Relaxed structures from a DFT study of the fcc Ir(111) / 12.1 H atoms per nm² / fcc Ir(111) junction

They can include metastable forms and reference structures, such as a clean host or a free molecule. Learned potentials proposed many of the starting structures, and made any amorphous part.

One of the parted halves (H3Ir36), relaxed in r2SCAN with the first 18 atoms held:
39
Lattice="8.1564 0 0 -4.0782 7.0637 0 0 0 34" pbc="T T F"
Ir 1.362 2.341 24.275
Ir 4.081 2.341 24.275
Ir 6.8 2.341 24.275
Ir 0.003 4.696 24.275
Ir 2.722 4.696 24.275
Ir 5.44 4.696 24.275
Ir -1.357 7.05 24.275
Ir 1.362 7.05 24.275
Ir 4.081 7.05 24.275
Ir 0.003 1.556 26.495
Ir 2.722 1.556 26.495
Ir 5.44 1.556 26.495
Ir -1.357 3.911 26.495
Ir 1.362 3.911 26.495
Ir 4.081 3.911 26.495
Ir -2.716 6.265 26.495
Ir 0.003 6.265 26.495
Ir 2.722 6.265 26.495
H 4.089 3.893 18.251
H 0.003 0.008 18.889
H 0.005 4.711 18.909
Ir 4.085 3.903 19.833
Ir 0.007 1.584 19.886
Ir 2.73 1.556 19.922
Ir 5.439 1.556 19.922
Ir -1.38 3.89 19.897
Ir 1.393 3.89 19.896
Ir -2.685 6.259 19.894
Ir 0.005 6.316 19.893
Ir 2.697 6.259 19.894
Ir 1.363 0.77 22.085
Ir 4.083 0.774 22.1
Ir 6.805 0.771 22.084
Ir 0.005 3.129 22.084
Ir 2.724 3.134 22.09
Ir 5.443 3.133 22.091
Ir -1.36 5.48 22.091
Ir 1.37 5.48 22.091
Ir 4.083 5.48 22.081
